Relaxed structures: amorphous Si58Al33Sr9 oxide

A learned potential made each cell by melting and quenching, and DFT then relaxed it at 0 K.

A cell of the glass, with its volume free (Al12O63Si21Sr3), relaxed in r2SCAN+rVV10:
99
Lattice="10.9044 0 0 0 10.9044 0 0 0 10.9044" pbc="T T T"
O 3.985 9.027 0.177
Si 4.478 7.476 0.428
O 3.96 0.839 0.605
O 4.024 4.375 0.554
O 1.065 5.408 0.613
Si 5.518 3.877 0.871
Sr 1.224 8.436 0.97
O 3.157 6.848 1.122
Al 2.735 5.096 1.421
O 6.441 5.12 1.391
O 8.528 6.658 1.371
O 5.74 7.57 1.431
O 10.063 2.806 1.699
O 7.701 9.193 1.745
Al 0.114 4.247 1.753
Si 6.969 6.586 1.835
O 9.703 0.031 1.933
O 1.764 3.441 1.851
Si 4.671 1.32 2.012
O 5.381 2.757 2.026
O 5.743 0.244 2.374
Si 10.127 1.456 2.613
O 10.247 8.41 2.617
Si 9.051 9.56 2.564
O 0.832 1.127 2.894
O 3.379 1.514 3.015
Si 1.97 2.28 2.992
Al 6.669 9.899 3.05
O 2.668 5.329 3.241
O 0.075 5.362 3.173
O 7.112 6.625 3.462
O 7.675 3.998 3.8
Al 10.635 7.086 3.755
O 5.183 4.974 3.859
O 9.364 1.715 4.001
O 8.296 9.858 3.983
Si 6.758 5.211 4.221
Si 3.847 5.691 4.293
O 1.325 7.623 4.315
O 5.631 9.348 4.304
O 1.634 3.006 4.411
Al 1.327 4.743 4.499
Al 7.98 2.516 4.636
O 3.906 7.255 4.628
O 6.546 1.628 5.023
O 9.598 7.03 5.149
Si 2.588 8.058 5.209
O 2.892 9.642 5.186
Al 4.589 10.129 5.418
O 3.115 4.956 5.569
Sr 7.362 8.177 5.6
O 4.166 0.929 5.764
O 6.831 5.601 5.779
O 0.481 5.285 5.893
Sr 1.701 1.012 5.997
Si 5.46 1.826 6.175
O 8.262 3.173 6.329
O 5.032 3.381 6.39
Si 10.264 6.292 6.459
O 2.54 7.628 6.794
Si 3.729 4.194 6.904
O 5.453 9.78 6.925
Al 7.713 4.767 7.001
O 10.736 2.684 7.08
O 9.016 0.709 7.186
Si 9.203 2.289 7.397
O 2.584 3.212 7.415
O 9.143 5.616 7.373
O 0.048 7.407 7.425
O 8.593 8.807 7.631
O 5.978 1.338 7.664
O 6.115 7.349 7.835
O 4.219 5.346 7.917
Si 1.453 7.944 7.938
O 1.424 9.58 8.118
Si 5.694 10.737 8.198
Al 1.059 3.064 8.256
Al 8.886 10.355 8.349
O 6.73 4.901 8.525
Si 5.498 6.071 8.596
O 1.285 1.318 8.702
Al 7.307 8.318 8.675
O 8.634 2.762 8.811
O 7.013 10.138 9.02
O 0.74 4.555 9.104
O 4.344 10.724 9.12
Si 0.917 10.743 9.2
O 1.739 7.115 9.37
O 10.264 10.445 9.478
Al 7.647 3.808 9.74
Si 0.735 5.895 9.942
O 4.956 6.656 10.016
O 7.759 7.328 9.972
O 10.371 6.882 10.322
O 8.814 4.841 10.489
O 1.948 10.413 10.475
Si 3.626 10.518 10.54
O 6.288 3.195 10.555
Si 8.836 6.422 10.693

A cell of the glass, with its volume free (Al12O63Si21Sr3), relaxed in r2SCAN+rVV10:
99
Lattice="11.1687 0 0 0 11.1687 0 0 0 11.1687" pbc="T T T"
O 2.631 6.812 0.012
Al 5.926 5.949 0.106
O 2.384 4.173 0.242
O 6.146 1.621 0.255
Al 9.974 1.842 0.323
Si 7.127 2.986 0.369
O 4.218 8.856 0.414
Si 1.729 2.709 0.46
Si 1.563 5.544 0.462
O 7.316 6.853 0.684
O 0.161 2.819 0.796
O 9.462 9.438 1.004
Si 3.744 7.477 1.138
Si 10.542 8.225 1.131
O 4.799 6.333 1.395
O 9.766 6.885 1.565
O 2.499 2.038 1.747
O 9.306 1.068 1.769
O 1.113 5.855 1.937
O 7.157 2.976 2.026
Si 8.204 6.748 2.007
O 0.515 8.588 2.206
Al 9.094 10.573 2.238
O 3.093 8.002 2.496
Sr 5.649 0.917 2.776
O 7.99 5.34 2.786
Si 8.107 3.785 3.094
O 7.519 10.377 3.064
O 9.597 3.225 3.163
O 7.987 7.87 3.172
Si 2.115 2.402 3.301
Si 1.696 8.233 3.27
Al 10.121 1.572 3.351
O 10.343 10.833 3.454
O 1.845 3.913 3.579
Al 1.018 5.438 3.648
O 0.795 1.456 3.717
O 3.377 1.761 4.087
Si 7.696 9.119 4.142
O 1.897 9.62 4.116
O 1.537 7.015 4.291
Al 0.717 10.862 4.26
O 7.373 3.329 4.512
O 10.773 5.186 4.612
O 4.884 11.034 4.802
O 9.111 1.345 4.987
O 6.503 8.704 5.173
O 8.837 9.562 5.189
Si 3.912 0.963 5.434
Si 8.314 2.637 5.65
O 0.12 10.974 5.919
Al 9.525 10.974 5.909
Sr 3.779 9.022 5.996
O 2.671 4.413 6.138
Si 10.235 5.016 6.078
O 2.723 0.163 6.219
O 9.33 3.672 6.284
O 4.504 2.1 6.384
O 9.301 6.267 6.501
O 7.285 2.109 6.813
Si 6.787 8.892 6.814
Al 1.235 0.604 7.037
O 1.047 2.31 6.968
Si 1.49 3.806 7.19
O 0.24 4.825 7.203
O 6.435 10.41 7.17
O 5.664 7.862 7.325
Al 5.691 2.728 7.402
Si 3.575 4.814 7.434
O 9.032 0.129 7.537
O 5.19 4.437 7.589
O 8.185 8.406 7.56
O 3.737 6.396 7.706
Al 7.371 0.519 7.916
Si 8.658 6.846 7.854
Al 5.67 6.334 8.216
O 7.395 6.013 8.367
O 2.53 4.082 8.477
O 1.035 11.054 8.579
O 5.926 1.657 8.761
O 1.453 7.174 8.798
O 9.869 7.06 8.931
O 3.515 8.892 9.077
Al 3.181 7.165 9.287
Sr 9.479 9.83 9.512
Si 0.15 6.942 9.669
O 7.345 11.092 9.687
O 4.975 6.497 9.839
Si 1.186 0.338 10.11
Si 5.984 0.708 10.089
O 1.949 1.765 10.325
O 4.645 11.03 10.275
Si 3.604 9.795 10.399
O 0.34 5.6 10.559
O 10.814 0.483 10.66
O 11.138 8.169 10.779
O 2.147 10.399 10.848
O 8.558 2.661 10.876
O 6.375 4.279 11.013

A cell of the glass, with its volume free (Al12O64Si21Sr4), relaxed in r2SCAN+rVV10:
101
Lattice="11.1862 0 0 0 11.1862 0 0 0 11.1862" pbc="T T T"
O 5.891 3.367 0.044
Al 10.065 0.088 0.129
Al 2.436 4.508 0.094
Si 3.501 10.837 0.143
Si 1.604 1.653 0.355
O 7.954 4.966 0.477
O 0.245 0.982 0.693
Si 4.482 6.69 0.731
O 3.039 1.102 0.807
O 1.495 3.199 1.05
O 3.431 5.517 1.042
O 6.161 0.964 1.13
O 8.724 8.375 1.294
O 4.479 10.179 1.279
Si 6.083 10.524 1.256
O 1.109 7.318 1.384
Si 6.04 2.511 1.488
O 9.124 10.98 1.527
O 10.04 4.036 1.652
Al 8.341 4.407 2.119
O 4.998 7.362 2.103
Si 0.333 3.738 2.229
Si 8.533 9.672 2.23
O 4.67 2.745 2.327
O 7.33 3.023 2.269
O 6.92 9.946 2.519
O 1.065 4.981 2.812
Al 1.355 6.672 2.994
O 0.222 2.573 3.353
O 7.851 5.398 3.557
Si 4.419 7.399 3.63
O 9.308 9.378 3.638
O 2.968 6.713 3.691
O 1.325 9.953 3.674
O 0.059 7.418 3.905
Al 11.027 9.159 3.947
Al 4.556 3.008 3.981
O 4.22 8.861 4.315
O 5.629 6.673 4.528
O 5.69 4.053 4.579
Si 6.602 5.335 4.652
Al 2.656 9.622 4.681
Si 0.308 2.672 4.946
Sr 9.057 7.16 4.967
O 3.673 2.272 5.19
O 0.819 4.157 5.448
O 1.215 1.454 5.474
O 10.036 2.539 5.688
O 3.249 10.914 5.738
O 10.716 9.151 5.8
Si 2.747 1.221 5.961
O 2.11 8.52 6.034
O 7.283 5.36 6.141
O 0.317 6.644 6.572
Si 0.675 8.248 6.64
Si 0.643 5.076 6.777
Sr 4.451 8.676 6.9
O 8.426 8.504 7.025
Si 10.068 2.933 7.256
Al 9.774 9.615 7.325
O 10.403 4.549 7.474
O 2.726 1.604 7.585
O 4.742 4.643 7.634
O 1.98 4.837 7.632
Al 6.382 5.381 7.684
O 9.125 11.115 7.83
O 6.293 7.104 7.874
O 0.186 2.347 7.987
O 8.733 2.554 8.053
O 0.07 8.806 8.075
Si 7.329 8.294 8.244
O 6.286 9.56 8.287
Si 3.388 5.096 8.403
Si 1.38 1.413 8.543
O 3.463 6.696 8.621
O 2.858 9.173 8.684
O 0.856 11.137 8.676
Si 8.505 1.066 8.795
O 6.891 0.942 9.003
Sr 4.806 2.335 9.13
O 7.016 4.663 9.197
Si 2.982 7.903 9.616
O 8.19 8.114 9.559
Al 1.001 9.639 9.595
Al 6.098 10.657 9.621
O 3.36 4.255 9.792
O 4.465 0.041 10.025
O 1.819 2.077 9.967
O 1.391 7.738 10.029
O 9.285 1.197 10.189
Sr 9.825 4.433 10.213
O 10.497 9.697 10.529
Si 6.622 4.797 10.775
O 0.97 5.273 10.76
O 10.241 6.851 10.772
O 3.889 7.847 10.935
Al 9.304 8.342 10.857
O 2.119 10.144 10.948
O 5.685 6.062 11.035
O 6.733 9.988 11.066
Si 0.61 6.816 11.164

A cell of the glass, with its volume free (Al12O63Si21Sr3), relaxed in r2SCAN+rVV10:
99
Lattice="11.0633 0 0 0 11.0633 0 0 0 11.0633" pbc="T T T"
O 6.839 0.646 0.097
O 0.058 6.301 0.093
Si 6.881 5.438 0.186
O 3.399 1.598 0.298
O 0.01 9.002 0.272
Si 9.177 3.432 0.45
O 10.743 3.628 0.454
O 8.671 8.42 0.616
Al 0.922 4.811 0.82
Si 1.08 10.083 0.845
O 2.497 4.027 0.947
Al 10.145 7.452 0.971
Al 9.532 9.933 1.196
Si 2.932 2.608 1.52
Si 6.64 0.014 1.556
O 2.32 9.468 1.593
O 5.695 9.791 1.701
O 6.753 5.326 1.801
O 0.019 10.913 1.84
O 8.617 3.272 1.95
O 8.185 10.732 2.159
O 9.341 6.179 2.265
O 1.847 1.85 2.41
O 4.274 2.939 2.416
O 1.014 5.536 2.453
O 6.161 1.109 2.622
Al 8.217 4.821 2.625
O 10.223 8.44 2.554
O 5.288 7.543 3.063
Al 0.78 0.777 3.218
Sr 4.601 5.408 3.193
Si 5.457 9.087 3.212
Al 2.431 9.14 3.284
Si 5.204 2.101 3.469
Si 9.648 7.264 3.503
O 2.122 7.542 3.786
Si 1.195 6.233 3.866
O 4.025 9.668 3.867
Al 7.928 10.729 3.956
O 6.193 3.194 4.108
O 1.781 10.639 4.074
O 6.538 9.776 4.186
O 10.787 1.521 4.345
O 8.251 7.35 4.335
O 8.192 4.752 4.42
O 4.276 1.343 4.516
O 10.785 6.65 4.483
O 9.307 9.897 4.606
O 8.159 1.253 4.782
O 1.948 5.219 4.918
Al 3.364 11.01 4.883
Al 7.628 3.053 5.171
Si 7.754 6.131 5.274
Si 9.707 1.469 5.5
O 6.143 5.953 5.475
O 4.158 4.462 6.012
O 9.254 2.88 6.145
Si 9.413 9.836 6.192
Si 2.652 5.033 6.353
O 10.036 0.268 6.612
O 6.768 3.64 6.622
Si 5.649 4.804 6.567
O 3.12 10.717 6.559
O 8.396 6.24 6.73
O 10.303 8.621 6.768
O 7.961 9.765 6.926
O 2.855 6.447 7.13
O 1.864 3.949 7.271
O 5.56 10.618 7.495
Al 9.62 7.176 7.577
Si 4.004 10.322 7.826
O 5.652 5.401 8.071
O 10.525 5.803 8.146
Si 7.016 10.336 8.122
Sr 8.748 4.071 8.209
O 3.745 8.754 8.186
Si 2.991 7.371 8.483
O 7.735 0.671 8.662
Si 2.187 3.658 8.852
O 3.785 3.86 9.018
O 1.482 7.639 9.029
Sr 10.963 9.776 8.961
O 3.604 0.148 9.128
O 9.268 7.94 9.102
O 1.832 2.122 9.243
Si 4.711 5.138 9.381
O 6.908 9.377 9.382
Al 0.5 6.215 9.453
O 3.824 6.484 9.58
O 1.413 4.745 9.75
Si 2.637 0.98 10.092
Al 7.87 8.164 10.134
Si 8.164 0.812 10.228
O 8.76 2.324 10.363
O 6.866 6.814 10.477
O 5.588 4.644 10.641
O 1.473 10.984 10.594
O 9.315 10.847 10.679
O 8.324 4.71 10.83

A cell of the glass, with its volume free (Al12O63Si21Sr3), relaxed in r2SCAN+rVV10:
99
Lattice="10.8563 0 0 0 10.8563 0 0 0 10.8563" pbc="T T T"
Al 4.746 9.024 0.203
O 10.161 2.267 0.312
O 6.362 8.282 0.3
O 5.473 10.73 0.274
Al 9.572 0.588 0.526
O 8.363 6.786 0.451
O 7.838 0.662 0.734
Si 8.744 5.255 0.845
O 3.877 2.772 0.934
O 5.03 5.597 0.918
O 2.158 5.403 1.034
Al 0.659 6.429 1.025
Si 3.545 6.301 1.155
Si 6.409 0.419 1.442
O 10.244 5.233 1.455
O 7.523 4.777 1.801
O 4.111 9.24 1.853
O 9.835 10.414 1.888
Sr 1.197 3.326 2.02
O 5.816 1.686 2.244
Si 6.012 5.264 2.204
O 0.6 7.592 2.326
Si 4.576 2.705 2.417
Sr 8.038 8.215 2.638
O 3.497 6.74 2.688
O 6.427 10.142 2.675
O 1.358 10.812 2.883
O 5.248 4.061 2.951
O 6.114 6.491 3.242
Si 4.92 9.629 3.165
Si 10.609 10.633 3.261
O 3.331 2.447 3.451
Si 0.727 7.977 3.865
O 3.95 10.804 3.899
O 10.199 1.13 4.02
O 10.473 4.014 4.116
Al 4.524 6.94 4.068
O 10.428 9.198 4.083
Si 2.366 10.369 4.077
O 5.045 8.584 4.346
O 2.069 8.806 4.376
O 8.802 6.174 4.534
O 0.467 6.626 4.747
Si 10.221 5.435 4.913
Al 3.772 1.707 5.032
Al 9.826 2.539 4.957
O 7.65 8.436 5.147
O 7.243 0.204 5.195
O 2.106 0.63 5.241
O 5.447 2.09 5.178
O 8.172 2.621 5.443
O 3.437 6.438 5.361
Si 6.883 1.709 5.761
Si 7.943 6.902 5.757
O 6.622 6.114 6.121
Si 7.497 9.765 6.097
O 0.166 2.465 6.4
O 10.104 4.883 6.456
O 3.11 2.376 6.636
Al 1.587 1.406 6.707
Si 3.54 6.622 6.94
O 8.899 7.128 7.011
O 8.717 9.951 7.114
O 4.785 7.652 7.196
O 6.254 9.655 7.161
O 3.63 10.232 7.16
Si 0.203 3.917 7.311
O 6.658 1.561 7.414
O 1.679 4.462 7.351
O 4.335 5.229 7.445
Si 4.781 9.188 7.589
Al 3.25 3.844 7.688
Al 6.108 5.652 7.726
Al 9.302 8.493 7.946
O 6.81 4.108 8.001
O 2.444 7.111 7.996
O 1.352 0.458 8.147
O 0.095 8.914 8.085
Si 6.848 2.682 8.604
O 10.575 3.473 8.78
Al 3.094 10.607 8.832
Si 0.529 10.128 9.002
O 8.312 2.159 9.2
O 6.565 6.524 9.152
O 4.568 9.4 9.226
Sr 7.169 10.651 9.29
O 3.511 3.599 9.352
O 8.302 8.508 9.391
Al 2.05 7.668 9.603
O 1.932 9.516 9.687
O 3.44 1.074 9.818
O 5.79 2.338 9.805
Si 9.491 3.055 9.895
O 10.229 10.716 9.939
Si 4.173 2.429 10.198
Si 7.341 7.457 10.169
O 0.619 7.092 10.323
O 8.716 4.377 10.362
O 3.462 7.502 10.832

A cell of the glass, with its volume free (Al12O63Si21Sr3), relaxed in r2SCAN+rVV10:
99
Lattice="10.9826 0 0 0 10.9826 0 0 0 10.9826" pbc="T T T"
Si 9.39 7.398 0.123
O 2.27 2.618 0.234
O 6.409 8.287 0.249
Al 3.419 3.941 0.397
O 2.523 10.874 0.419
Si 1.609 1.201 0.659
O 8.526 6.158 0.741
O 4.038 8.917 0.887
O 4.912 3.431 1.046
O 2.214 5.138 1.032
O 6.836 1.653 1.264
O 7.745 3.937 1.315
O 9.349 8.471 1.275
O 10.72 4.254 1.426
Si 5.528 8.693 1.542
Si 6.23 3.292 1.929
Si 1.073 4.838 2.17
O 1.302 1.127 2.252
Sr 2.073 8.042 2.318
O 5.981 10.032 2.309
Al 9.313 3.963 2.458
Al 6.745 0.556 2.645
O 5.422 7.43 2.609
O 0.079 9.735 2.636
Al 9.342 9.365 2.724
O 6.004 4.778 2.894
O 0.627 6.25 2.945
O 9.166 2.373 3.025
O 8.436 10.956 3.106
O 6.098 2.299 3.291
O 1.609 3.897 3.349
Si 0.871 10.971 3.315
Si 5.16 6.043 3.464
O 3.54 5.944 3.583
O 9.424 4.911 3.927
Si 9.272 1.147 4.021
O 2.103 10.195 4.039
O 8.839 8.453 4.11
O 10.791 0.673 4.339
Al 2.709 4.633 4.486
Al 10.786 5.86 4.474
Si 5.282 2.595 4.757
O 3.986 3.512 4.796
O 5.022 1.045 4.99
O 5.654 6.12 5.089
O 8.505 1.304 5.393
O 1.246 5.354 5.526
O 6.463 3.215 5.686
O 10.028 6.832 5.731
Si 9.116 8.185 5.655
Al 2.238 9.569 5.655
Sr 7.911 5.205 5.849
O 1.858 7.878 5.758
O 6.355 9.866 6.079
Al 5.118 0.073 6.39
O 9.765 9.475 6.374
Al 7.546 2.106 6.534
O 3.383 5.84 6.485
O 7.774 7.727 6.532
O 3.628 10.107 6.488
Si 4.927 6.281 6.569
Si 1.872 6.506 6.589
O 1.224 10.369 6.867
O 5.15 7.776 7.046
Si 6.518 8.668 7.088
O 6.525 1.058 7.468
O 8.457 3.314 7.454
Si 10.756 9.993 7.533
O 4.147 1.113 7.719
O 5.624 5.374 7.728
Al 2.781 10.935 7.94
O 1.396 6.528 8.15
O 10.18 0.338 8.279
Si 5.426 1.534 8.604
O 6.667 9.113 8.632
O 1.716 1.148 8.695
O 0.04 8.918 8.655
O 5.619 3.11 8.798
O 10.583 2.77 8.921
Si 8.964 3.077 8.963
Si 0.211 1.247 9.175
Si 5.296 4.627 9.165
O 3.357 9.783 9.152
Al 0.898 7.714 9.451
O 8.158 2.014 9.78
O 8.943 4.479 9.825
O 3.825 4.731 9.822
O 8.563 7.931 9.817
O 5.576 0.777 9.981
Sr 0.748 4.606 9.999
Si 7.359 8.988 10.092
O 6.432 5.151 10.235
O 10.794 6.808 10.524
Al 7.161 0.943 10.678
O 1.93 8.315 10.734
Si 3.033 9.518 10.68
O 7.866 10.371 10.701
O 0.201 1.041 10.797
Si 7.849 4.947 10.953
